Relaxed point defects in Pd2HfGa (Fm-3m)

Each is one defect in a periodic cell, named by the atoms that it adds and removes. Nearby atoms may have rearranged, and its site needn't be the most stable one. Unless it was free, the lattice is the bulk crystal's, which may come from another functional.

One Hf vacancy (Ga16Hf15Pd32), relaxed in r2SCAN:
63
Lattice="-6.3754 6.3754 -6.3754 6.3754 6.3754 -6.3754 6.3754 -6.3754 -6.3754" pbc="T T T"
Pd 4.723 4.723 -14.291
Hf 3.084 3.084 -12.751
Ga 6.375 3.188 -12.751
Ga 3.188 6.375 -12.751
Pd 1.401 1.401 -11.35
Pd 4.723 4.723 -11.211
Pd 4.835 1.652 -11.099
Pd 7.915 1.652 -11.099
Pd 1.652 4.835 -11.099
Pd 1.652 7.915 -11.099
Hf 3.084 0 -9.667
Hf 9.667 0 -9.667
Hf 0 3.084 -9.667
Hf 0 9.667 -9.667
Ga 6.375 0 -9.563
Ga 3.188 3.188 -9.563
Ga 0 6.375 -9.563
Hf 6.375 3.292 -9.459
Hf 3.292 6.375 -9.459
Ga 0 0 -9.44
Pd 4.723 -1.54 -8.027
Pd 8.027 -1.54 -8.027
Pd 4.723 1.54 -8.027
Pd 8.027 1.54 -8.027
Pd -1.54 4.723 -8.027
Pd 1.54 4.723 -8.027
Pd -1.54 8.027 -8.027
Pd 1.54 8.027 -8.027
Pd 1.652 -1.652 -7.915
Pd -1.652 1.652 -7.915
Pd 1.652 1.652 -7.915
Pd 4.974 4.974 -7.776
Hf 3.292 -3.292 -6.375
Ga 6.375 -3.065 -6.375
Hf 0 0 -6.375
Ga 3.188 0 -6.375
Hf 6.375 0 -6.375
Ga 6.375 3.065 -6.375
Ga 0 3.188 -6.375
Hf -3.292 3.292 -6.375
Hf 3.292 3.292 -6.375
Ga -3.065 6.375 -6.375
Hf 0 6.375 -6.375
Ga 3.065 6.375 -6.375
Pd 4.974 -4.974 -4.974
Pd -4.974 4.974 -4.974
Pd 4.974 4.974 -4.974
Pd 1.652 -1.652 -4.835
Pd -1.652 1.652 -4.835
Pd 1.652 1.652 -4.835
Pd 4.723 -1.54 -4.723
Pd 4.723 1.54 -4.723
Pd -1.54 4.723 -4.723
Pd 1.54 4.723 -4.723
Ga 0 0 -3.31
Ga 3.188 -3.188 -3.188
Ga -3.188 3.188 -3.188
Ga 3.188 3.188 -3.188
Hf 3.084 0 -3.084
Hf 0 3.084 -3.084
Pd 1.401 -1.401 -1.401
Pd -1.401 1.401 -1.401
Pd 1.401 1.401 -1.401
